Relaxed surfaces of GdY3O6 (Ia-3)

Miller indices refer to the conventional cell with roughly a = 10.7 Å. A slab's termination, or an adsorbate's site, needn't be the most stable one. Unless it was free, the lattice is the bulk crystal's, which may come from another functional.

A (111) slab (16 Gd, 96 O and 48 Y atoms, net moment 112 μB), relaxed in r2SCAN:
160
Lattice="15.0741 0 0 7.537 13.0545 0 0 0 26.7359" pbc="T T F"
O 15.113 2.14 7.774
O 9.371 11.951 7.774
O 20.738 12.018 7.774
O 3.854 1.946 8.106
O 11.462 2.365 8.106
O 7.295 8.744 8.106
O 7.356 2.27 8.235
O 9.43 5.235 8.235
O 5.825 5.549 8.235
O 13.071 5.231 8.265
O 19.083 8.705 8.265
O 13.068 12.174 8.265
Gd 0 0 8.478
Y 9.439 3.025 8.599
Y 5.437 3.368 8.599
Y 7.735 6.662 8.599
Y 11.648 0.205 8.689
Y 1.89 2.865 8.689
Y 9.073 9.985 8.689
Gd 7.434 0.078 8.809
Y 13.446 3.13 8.826
Gd 11.289 6.399 8.809
Gd 3.888 6.577 8.809
Y 20.715 10.079 8.826
Y 11.062 12.9 8.826
Y 14.765 6.351 9.105
Y 17.266 9.612 9.105
Y 13.192 10.147 9.105
O 16.736 7.389 9.217
O 13.105 7.921 9.217
O 15.381 10.799 9.217
O 9.548 0.779 9.447
O 3.438 4.397 9.447
O 9.626 7.879 9.447
O 15.448 4.296 9.615
O 11.071 10.583 9.615
O 18.704 11.23 9.615
O 1.721 1.047 9.832
O 13.307 0.967 9.832
O 7.583 11.041 9.832
O 5.793 3.249 10.769
O 9.364 3.392 10.769
O 7.455 6.413 10.769
O 7.204 0.072 11.018
O 11.41 6.203 11.018
O 3.997 6.78 11.018
O 13.033 3.538 11.151
O 20.567 9.518 11.151
O 11.622 13.053 11.151
O 14.801 6.606 11.295
O 17.026 9.515 11.295
O 13.395 9.988 11.295
Y 9.193 1.22 11.618
Y 3.997 4.484 11.618
Y 9.421 7.351 11.618
Y 16.95 7.29 11.656
Y 12.912 7.785 11.656
Y 15.36 11.034 11.656
Gd 15.057 4.302 11.848
Gd 7.537 4.352 11.83
Gd 11.272 10.918 11.848
Gd 18.894 10.888 11.848
Y 2.113 0.914 11.996
Y 5.612 1.357 12.01
Y 13.226 1.373 11.996
Y 11.093 4.182 12.01
Y 5.906 7.516 12.01
Y 7.272 10.768 11.996
O 15.323 2.114 12.385
O 9.243 11.782 12.385
O 20.656 12.213 12.385
O 17.13 5.179 12.53
O 10.994 8.684 12.53
O 17.098 12.246 12.53
O 11.083 1.933 12.581
O 3.67 2.49 12.581
O 7.858 8.631 12.581
O 7.616 2.29 12.892
O 5.712 5.313 12.892
O 9.283 5.451 12.892
O 13.329 7.604 13.844
O 16.899 7.741 13.844
O 14.995 10.764 13.844
O 5.513 0.809 14.205
O 11.617 4.37 14.205
O 14.753 4.423 14.155
O 5.481 7.875 14.205
O 18.941 10.565 14.155
O 11.528 11.121 14.155
O 1.956 0.841 14.351
O 13.368 1.273 14.351
O 7.288 10.94 14.351
Y 15.339 2.287 14.74
Y 16.705 5.539 14.726
Y 11.519 8.873 14.726
Y 9.385 11.682 14.74
Y 16.999 11.697 14.726
Y 20.498 12.14 14.74
Gd 11.34 2.136 14.888
Gd 3.717 2.166 14.888
Gd 15.074 8.703 14.906
Gd 7.554 8.752 14.888
Y 7.251 2.02 15.08
Y 9.699 5.269 15.08
Y 13.19 5.703 15.118
Y 5.661 5.765 15.08
Y 18.614 8.571 15.118
Y 13.419 11.835 15.118
O 9.216 3.067 15.441
O 5.585 3.54 15.441
O 7.81 6.448 15.441
O 10.989 0.002 15.585
O 2.044 3.537 15.585
O 9.578 9.516 15.585
O 18.614 6.275 15.718
O 11.201 6.852 15.718
O 15.407 12.982 15.718
O 15.156 6.641 15.967
O 13.247 9.663 15.967
O 16.819 9.805 15.967
O 15.028 2.014 16.903
O 20.89 12.008 16.903
O 9.304 12.087 16.903
O 3.907 1.824 17.121
O 11.54 2.472 17.121
O 7.163 8.758 17.121
O 12.985 5.175 17.289
O 19.174 8.658 17.289
O 13.064 12.276 17.289
O 7.23 2.255 17.519
O 9.506 5.134 17.519
O 5.875 5.666 17.519
Y 9.42 2.908 17.631
Y 5.346 3.443 17.631
Y 7.846 6.704 17.631
Y 11.55 0.154 17.91
Y 1.896 2.975 17.91
Gd 18.723 6.478 17.926
Gd 11.322 6.655 17.926
Y 9.166 9.925 17.91
Gd 15.177 12.976 17.926
Y 13.538 3.07 18.047
Y 20.721 10.19 18.047
Y 10.963 12.85 18.047
Y 14.876 6.393 18.137
Y 17.174 9.687 18.137
Y 13.172 10.03 18.137
Gd 0 0 18.258
O 9.543 0.881 18.471
O 3.529 4.35 18.471
O 16.786 7.505 18.501
O 9.54 7.824 18.471
O 13.181 7.819 18.501
O 15.255 10.785 18.501
O 15.316 4.31 18.63
O 11.149 10.69 18.63
O 18.757 11.109 18.63
O 1.873 1.037 18.962
O 13.24 1.103 18.962
O 7.499 10.914 18.962
